Relaxed surfaces of Zn5Mg6Sb2Ga2F2O18 (I-4)

Miller indices refer to the conventional cell with roughly a = 13.5 Å, c = 8.5 Å. A slab's termination, or an adsorbate's site, needn't be the most stable one. Unless it was free, the lattice is the bulk crystal's, which may come from another functional.

A (100) slab (8 F, 8 Ga, 24 Mg, 72 O, 8 Sb and 20 Zn atoms), relaxed in r2SCAN with the first 56 atoms held:
140
Lattice="8.488 0 0 0 13.4195 0 0 0 27.3178" pbc="T T F"
O 3.269 8.695 11.192
Sb 5.303 2.018 11.341
O 7.29 1.998 11.266
Mg 5.343 8.678 11.271
Zn 4.245 12.117 11.343
Zn 6.38 5.428 11.364
O 7.37 8.829 11.446
O 3.306 1.986 11.496
O 1.118 4.125 11.912
O 5.219 3.871 12.046
O 5.442 10.655 12.033
Sb 7.429 10.729 12.013
O 0.938 10.884 12.045
Mg 3.145 3.95 12.063
F 3.217 5.966 12.579
O 7.534 12.647 12.638
Zn -0.001 2.688 12.729
Mg 0.937 6.069 12.732
Zn 2.108 9.376 12.749
Ga 1.105 12.823 12.66
O 7.411 6.095 12.798
O 3.09 12.836 12.821
O 5.198 1.393 13.259
F 5.271 8.162 13.287
O 1.154 1.21 13.448
Ga 3.139 1.371 13.434
O 1.077 7.943 13.417
Mg 7.551 8.009 13.39
O 3.253 3.223 13.948
O 7.318 10.043 13.87
Zn 6.366 0 14.031
Zn 4.244 6.71 14.031
Mg 5.255 10.116 14.011
Mg 5.255 3.304 14.052
O 3.253 10.197 14.115
O 7.318 3.376 14.193
O 1.077 5.476 14.645
Ga 3.139 12.048 14.628
O 1.154 12.209 14.614
Mg 7.551 5.411 14.672
F 5.271 5.258 14.775
O 5.198 12.026 14.804
O 3.09 0.583 15.241
Zn 2.108 4.043 15.313
O 7.411 7.324 15.264
Mg 0.937 7.35 15.33
Zn -0.001 10.732 15.333
Ga 1.105 0.597 15.402
O 7.534 0.772 15.424
F 3.217 7.454 15.483
O 0.938 2.536 16.017
Sb 7.429 2.69 16.049
O 5.442 2.765 16.029
Mg 3.145 9.469 15.999
O 5.219 9.548 16.016
O 1.118 9.295 16.151
O 2.998 4.125 7.101
O 7.586 10.676 7.145
O 7.658 3.675 7.349
Mg 1.144 3.587 7.366
Zn 7.204 12.472 7.408
O 2.914 10.147 7.501
Mg 0.905 10.218 7.51
Zn 2.811 5.9 7.681
O 5.352 12.289 7.923
O 5.408 5.515 8.018
Mg 3.306 12.121 8.05
Ga 7.321 5.353 8.077
F 1.186 12.072 8.14
O 0.919 5.477 8.206
O 3.178 0.597 8.478
Zn 4.292 3.918 8.518
O 7.28 7.249 8.543
F 7.327 0.71 8.595
Zn 6.287 10.589 8.634
Mg 5.055 0.644 8.729
O 3.39 7.427 8.667
Ga 5.431 7.185 8.864
Mg 7.429 2.73 9.144
O 5.166 9.175 9.248
O 1.014 2.848 9.277
O 1.141 9.423 9.337
Sb 3.136 9.366 9.281
O 5.377 2.543 9.382
Zn 2.13 1.252 9.9
O 7.539 4.656 9.935
O 3.167 11.257 9.932
Sb 1.049 4.698 10.043
Zn 8.447 7.935 9.988
O 3.039 4.742 10.091
O 7.491 11.432 10.146
Mg 1.119 11.496 10.078
Mg 7.485 0.033 10.704
O 5.41 0.157 10.667
O 1.163 6.555 10.747
Mg 3.208 6.7 10.684
O 5.204 6.798 10.68
O 0.99 13.354 10.815
O 7.372 4.585 16.607
Zn 6.377 8.03 16.631
O 3.317 11.432 16.564
Zn 4.226 1.29 16.678
Mg 5.37 4.755 16.741
Sb 5.29 11.429 16.711
O 7.267 11.475 16.713
O 3.304 4.765 16.767
O 1.008 0.117 17.275
O 5.199 6.649 17.426
Mg 3.188 6.748 17.443
O 1.16 6.911 17.399
O 5.403 13.287 17.39
Mg 7.503 13.399 17.386
O 7.476 1.994 17.927
O 3.067 8.703 18
Zn 0.041 5.377 18.053
Sb 1.064 8.794 18.132
O 7.476 8.79 18.129
Mg 1.042 1.944 18.215
O 3.17 2.138 18.202
Zn 2.119 12.141 18.159
Sb 3.147 4.062 18.557
O 0.933 10.648 18.625
O 5.447 10.803 18.627
Mg 7.493 10.793 18.599
O 1.249 3.964 18.68
O 5.16 4.06 18.736
Zn 4.598 9.138 19.071
Zn 6.037 2.33 19.177
Ga 5.348 6.086 19.231
F 7.248 12.621 19.254
O 3.433 5.824 19.365
O 7.214 5.901 19.421
Mg 5.223 12.791 19.424
O 3.316 12.589 19.506
Ga 7.435 7.702 19.744
Mg 3.186 0.98 19.994
O 0.689 8.157 19.968
F 1.388 1.513 20.081
O 5.589 7.849 20.078
O 5.107 1.181 20.224

A (100) slab (8 F, 8 Ga, 24 Mg, 72 O, 8 Sb and 20 Zn atoms), relaxed in r2SCAN:
140
Lattice="8.488 0 0 0 13.4195 0 0 0 27.7819" pbc="T T F"
O 0.872 0.038 7.089
O 5.54 0.354 7.076
Mg 7.58 0.498 7.251
O 7.17 2.38 7.756
Mg 5.257 8.953 7.93
O 7.275 9.078 7.927
O 3.333 2.003 8.013
Sb 5.253 2.055 8.001
O 3.423 8.605 8.073
Zn 4.606 12.498 8.178
Zn 7.194 4.448 8.311
O 0.888 4.097 8.406
O 5.17 3.937 8.48
O 5.488 10.86 8.522
O 0.926 11.029 8.537
Mg 2.861 3.877 8.59
Sb 7.505 10.816 8.726
Ga 1.296 12.943 8.729
F 2.954 5.769 8.892
O 7.402 12.756 9.001
Zn 2.086 9.594 9.07
O 7.475 6.072 9.176
Mg 0.965 5.904 9.26
O 3.133 12.861 9.309
Zn 0.221 2.659 9.43
Zn 3.265 7.538 9.672
O 5.205 1.389 9.843
O 1.203 7.898 9.803
Mg 7.533 7.973 9.786
F 5.431 8.26 9.809
O 1.182 1.095 9.934
Ga 3.13 1.375 10.025
O 3.189 3.21 10.469
O 7.35 10.107 10.491
Mg 5.171 3.433 10.622
Mg 5.263 10.093 10.596
O 3.252 10.217 10.615
Zn 6.403 13.411 10.631
O 7.297 3.346 10.673
O 0.998 5.454 11.18
Mg 7.448 5.469 11.194
Ga 3.079 12.025 11.192
O 1.167 12.171 11.21
F 5.401 5.224 11.322
O 5.199 12.031 11.322
O 7.477 7.386 11.691
O 3.092 0.561 11.772
Mg 0.966 7.352 11.792
F 3.157 7.496 11.833
Ga 1.08 0.51 11.947
Zn 2.079 4.073 11.866
O 7.547 0.751 11.976
Zn 0.048 10.773 11.978
O 0.928 2.501 12.502
O 5.44 2.749 12.546
Mg 3.155 9.446 12.49
Sb 7.424 2.689 12.559
O 1.129 9.278 12.636
O 5.225 9.572 12.557
O 7.376 4.58 13.13
Zn 6.386 7.983 13.113
O 3.313 11.428 13.113
Zn 4.254 1.301 13.252
Mg 5.344 4.769 13.26
Sb 5.303 11.426 13.258
O 3.27 4.709 13.366
O 7.288 11.46 13.356
O 1.001 0.067 13.808
Mg 3.251 6.721 13.792
O 1.175 6.854 13.838
O 5.419 13.276 13.944
O 5.245 6.643 13.974
Mg 7.495 13.408 13.99
O 7.514 2 14.416
O 3.044 8.67 14.426
Mg 1.1 1.941 14.522
Zn 0.01 5.408 14.53
Sb 1.059 8.703 14.524
O 3.132 2.13 14.652
O 7.557 8.702 14.669
Zn 2.142 12.147 14.668
O 5.373 10.852 15.146
O 1.196 3.961 15.236
Sb 3.18 4.021 15.223
O 0.981 10.557 15.225
O 5.172 4.208 15.28
Mg 7.399 10.683 15.292
O 3.303 5.959 15.806
Ga 5.324 6.199 15.835
Zn 4.292 9.356 15.804
Zn 6.323 2.636 15.916
F 7.401 12.633 15.949
O 7.336 6.149 16.01
Mg 5.21 12.777 15.99
O 3.233 12.743 16.091
F 1.157 1.485 16.46
O 0.955 8.099 16.46
Mg 3.204 1.241 16.588
O 5.242 1.256 16.602
O 5.411 7.958 16.572
Ga 7.323 8.104 16.59
O 3.053 3.363 17.109
Mg 0.927 3.277 17.16
Zn 2.159 6.719 17.151
O 7.496 9.912 17.167
Mg 1.019 10.037 17.186
O 7.433 3.5 17.313
O 3.106 10.022 17.291
Ga 7.374 5.335 17.757
O 5.426 5.615 17.848
O 0.961 5.321 17.939
F 1.187 11.87 17.973
Mg 3.289 12.156 17.996
O 5.447 12.231 17.979
Zn 7.509 12.591 18.11
Zn 4.465 4.051 18.352
Mg 5.209 0.805 18.522
O 7.377 7.269 18.473
O 3.231 0.638 18.606
Zn 6.33 10.536 18.712
O 3.158 7.373 18.781
F 7.198 0.94 18.89
Ga 5.54 7.186 19.053
Sb 3.261 9.313 19.056
Mg 7.105 2.833 19.192
O 5.17 9.1 19.245
O 0.926 2.773 19.302
O 1.244 9.269 19.26
O 5.132 2.613 19.376
Zn 2.95 2.262 19.471
Zn 0.362 7.631 19.604
O 7.667 11.524 19.709
Sb 1.009 4.655 19.781
O 7.577 4.706 19.769
O 3.031 11.051 19.855
Mg 1.013 11.177 19.852
O 2.926 4.33 20.026
Mg 3.336 6.212 20.531
O 1.296 6.356 20.706
O 5.116 6.672 20.693

A (110) slab (8 F, 8 Ga, 24 Mg, 72 O, 8 Sb and 20 Zn atoms), relaxed in r2SCAN with the first 77 atoms held:
140
Lattice="8.488 0 0 4.244 9.489 0 0 0 33.1471" pbc="T T F"
O 7.318 2.471 11.646
Mg 5.255 2.423 11.797
O 9.479 6.964 11.81
Mg 7.477 7.095 11.826
O 3.253 2.407 11.928
O 5.414 7.246 11.874
Zn 10.624 8.51 12.195
O 7.534 5.184 12.616
O 1.118 0.329 12.73
Mg 3.145 0.56 12.746
O 5.219 0.604 12.814
Ga 9.593 5.292 12.756
O 3.09 5.188 12.88
Zn 8.487 1.923 13.168
Ga 3.139 3.353 13.6
O 7.29 8.112 13.605
O 5.198 3.213 13.709
O 9.642 3.476 13.704
Sb 5.303 8.074 13.672
O 11.794 7.942 13.759
Zn 6.366 4.745 14.148
O 3.306 1.547 14.536
Sb 5.303 1.415 14.623
O 9.642 6.013 14.591
O 5.198 6.276 14.587
O 7.29 1.377 14.69
Ga 3.139 6.136 14.695
Zn 8.487 7.566 15.127
O 3.09 4.301 15.416
Ga 9.593 4.197 15.539
O 5.219 8.885 15.481
Mg 11.633 8.929 15.549
O 9.606 9.16 15.566
O 7.534 4.305 15.679
Zn 2.136 0.979 16.1
O 5.414 2.243 16.421
O 3.253 7.082 16.367
Mg 7.477 2.394 16.469
O 9.479 2.525 16.485
Mg 5.255 7.066 16.498
O 7.318 7.018 16.649
Zn 4.245 3.765 16.969
F 7.461 0.501 17.339
O 9.426 5.133 17.345
Mg 5.181 0.465 17.521
Sb 7.429 5.22 17.477
O 5.442 5.287 17.515
O 3.167 0.438 17.586
Zn 10.596 6.697 17.913
Mg 9.587 3.343 18.332
O 7.513 3.411 18.288
F 5.271 7.936 18.391
Mg 7.551 8.117 18.427
O 9.565 8.183 18.454
O 3.126 3.327 18.563
Zn 0 0 18.892
O 7.37 6.162 19.221
O 5.321 1.306 19.33
Mg 3.307 1.372 19.357
F 1.027 1.553 19.393
O 3.269 6.078 19.496
Mg 5.343 6.146 19.452
Zn 6.352 2.792 19.871
O 7.411 9.051 20.199
O 9.686 4.202 20.269
Sb 3.185 4.269 20.307
Mg 9.425 9.024 20.264
O 5.182 4.356 20.439
F 11.705 8.988 20.445
Zn 8.489 5.724 20.815
O 3.074 2.471 21.135
Mg 9.499 2.423 21.286
O 5.235 6.964 21.299
Mg 3.233 7.095 21.315
O 7.497 2.407 21.417
O 9.658 7.246 21.363
Zn 6.38 8.51 21.684
O 3.128 6.916 7.16
F 3.02 0.481 7.679
O 5.164 5.071 7.903
Mg 1.093 0.368 7.988
O 7.675 0.546 7.976
O 9.712 5.006 8.101
Sb 3.187 5.294 8.07
Zn 9.099 3.278 8.439
Zn 6.035 6.513 8.738
Mg 11.652 8.23 8.691
O 3.319 3.438 8.756
Mg 5.286 3.39 8.88
F 9.499 8.043 9.017
O 5.402 8.214 8.997
O 7.266 3.326 9.119
Zn 4.048 0.014 9.161
O 1.081 1.681 9.53
Mg 7.465 1.345 9.741
F 5.21 1.546 9.805
O 3.098 6.202 9.812
Mg 9.543 6.233 9.879
O 7.471 6.07 10.024
Zn 2.284 2.924 10.401
O 11.666 9.096 10.68
O 5.413 4.216 10.835
Mg 5.127 8.976 10.783
Sb 7.402 4.263 10.854
O 9.405 4.372 10.942
F 7.39 9.058 10.917
Zn 4.203 5.747 11.347
O 3.294 5.188 22.09
Mg 7.414 0.586 22.24
Ga 5.373 5.249 22.207
O 5.366 0.313 22.271
O 7.35 5.198 22.345
O 0.986 0.605 22.394
Zn 4.179 1.887 22.651
O 11.522 8.133 23.045
O 5.366 3.422 23.109
Ga 7.416 3.379 23.112
O 9.449 3.201 23.226
Sb 9.544 8.038 23.158
O 7.576 7.923 23.259
Zn 2.226 4.67 23.703
O 5.396 6.034 24.005
O 7.527 1.527 24.053
O 9.558 6.268 24.121
Zn 4.538 7.691 24.125
O 3.104 1.309 24.237
Sb 1.057 1.433 24.278
Ga 7.337 6.075 24.261
O 7.159 4.289 24.834
Ga 5.251 4.12 24.926
Mg 7.3 8.87 25.039
O 5.333 9.099 25.04
O 9.571 8.838 25.064
Zn 6.041 1.183 25.212
O 3.422 4.484 25.198
Mg 3.159 2.67 25.846
Mg 9.391 7.031 25.902
O 7.529 7.078 25.853
O 1.296 2.252 25.969
O 5.1 2.547 26.015

A (101) slab (8 F, 8 Ga, 24 Mg, 72 O, 8 Sb and 20 Zn atoms), relaxed in r2SCAN with the first 72 atoms held:
140
Lattice="10.3948 0 0 1.7327 10.2494 0 0 0 29.9878" pbc="T T F"
O 3.426 10.065 11.384
O 7.73 4.949 11.465
Zn 6.902 9.353 11.498
Mg 10.329 8.756 11.714
Zn 3.498 8.25 11.898
O 0.894 2.37 12.04
O 1.58 7.521 12.048
O 6.921 7.433 12.089
O 6.092 2.548 12.241
Mg 2.602 1.36 12.288
Mg 7.792 1.414 12.408
Ga 8.616 6.5 12.469
F 9.397 0.13 12.745
O 10.333 5.413 12.656
O 5.377 5.308 12.767
O 4.313 0.26 12.88
Zn 3.488 4.653 12.953
Ga 7.015 4.133 13.136
Zn 10.373 3.473 13.269
O 9.526 7.941 13.362
O 8.494 2.96 13.507
O 3.511 2.756 13.573
O 4.442 7.973 13.596
Sb 5.197 1.75 13.846
Ga 6.015 6.879 13.774
Mg 11.168 6.861 13.843
O 7.692 5.738 14.061
O 6.883 0.749 14.152
F 1.837 0.578 14.297
O 2.5 5.733 14.333
Zn 0 0 14.389
Mg 5.233 9.595 14.512
O 6.075 3.31 14.782
Zn 8.707 9.037 14.768
F 1.771 8.38 14.859
O 6.801 8.348 14.952
O 0.949 3.401 15.082
Mg 3.505 7.288 15.232
Mg 7.797 2.264 15.254
Mg 2.624 2.191 15.355
O 4.325 1.04 15.485
O 10.551 6.142 15.649
O 5.274 6.281 15.608
F 9.518 1.161 15.654
Zn 8.639 5.596 15.826
Sb 1.724 4.98 16.002
Zn 5.197 4.393 16.182
O 4.448 8.828 16.274
O 3.323 3.819 16.425
O 9.642 8.953 16.406
O 8.649 3.689 16.469
Sb 6.065 7.768 16.722
Mg 10.457 2.629 16.793
Mg 11.202 7.767 16.841
O 2.525 6.555 16.901
O 1.792 1.624 17.09
O 7.092 1.573 17.073
O 7.661 6.686 17.182
Zn 5.226 0.897 17.279
Mg 8.62 0.201 17.526
Zn 3.41 9.988 17.619
O 1.029 4.19 17.706
O 1.632 9.36 17.725
O 6.902 9.217 17.788
O 6.118 4.16 17.914
Mg 8.76 8.242 18.073
Ga 2.61 2.987 18.176
Sb 7.803 3.072 18.159
O 9.419 1.95 18.413
O 5.315 7.108 18.441
O 4.265 2.02 18.639
O 10.355 7.136 18.557
O 6.215 8.679 7.182
O 4.6 6.23 7.926
Mg 7.105 10.084 8.087
O 7.735 3.945 8.335
Mg 6.199 5.059 8.282
O 8.91 9.299 8.414
O 3.673 9.07 8.514
Sb 5.247 7.921 8.624
O 6.15 1.445 9.036
Zn 2.015 8.538 9.148
Zn 8.525 7.605 9.227
O 1.117 1.619 9.306
O 6.874 6.731 9.257
O 1.785 6.673 9.351
Sb 7.724 0.483 9.614
Mg 3.573 5.686 9.587
Mg 2.578 0.358 9.661
O 6.062 9.494 9.725
Zn 8.689 3.93 9.918
O 5.231 4.535 9.948
O 10.54 4.456 9.995
O 11.123 9.698 10.012
Zn 5.149 2.667 10.379
Mg 1.652 3.162 10.364
O 3.366 2.027 10.535
O 4.574 7.176 10.509
O 8.621 1.917 10.576
O 9.596 7.125 10.744
Mg 10.508 0.967 10.873
Sb 11.271 5.97 10.927
Ga 6.073 5.947 10.981
O 2.529 4.87 11.201
O 8.783 10.039 11.313
Zn 3.394 6.486 18.648
Mg 6.861 5.853 18.858
Zn 10.449 5.315 19.081
O 3.444 4.554 19.19
O 8.501 4.597 19.23
O 9.572 9.697 19.2
Mg 11.265 8.68 19.522
O 4.279 9.855 19.524
Ga 5.085 3.564 19.634
Mg 5.97 8.722 19.569
Zn 0.278 1.45 19.774
O 1.919 2.369 19.918
O 6.963 2.533 19.942
F 7.669 7.463 19.923
Zn 6.71 0.596 20.048
O 2.532 7.564 20.091
Ga 3.498 1.232 20.442
O 6.002 5.032 20.52
O 5.042 0.032 20.65
O 12.099 10.135 20.735
O 0.87 4.815 20.766
Ga 2.578 4.034 20.904
Mg 7.682 4.19 20.987
O 4.134 2.877 21.166
Sb 3.371 9.148 21.212
O 5.213 7.977 21.38
Zn 4.756 6.121 21.486
Mg 1.596 6.452 21.472
F 10.479 7.66 21.612
Zn 8.602 7.331 21.67
O 2.803 0.335 22.064
O 3.136 5.435 22.074
F 8.359 5.495 22.172
Mg 6.162 9.455 22.301
F 7.73 8.539 22.867
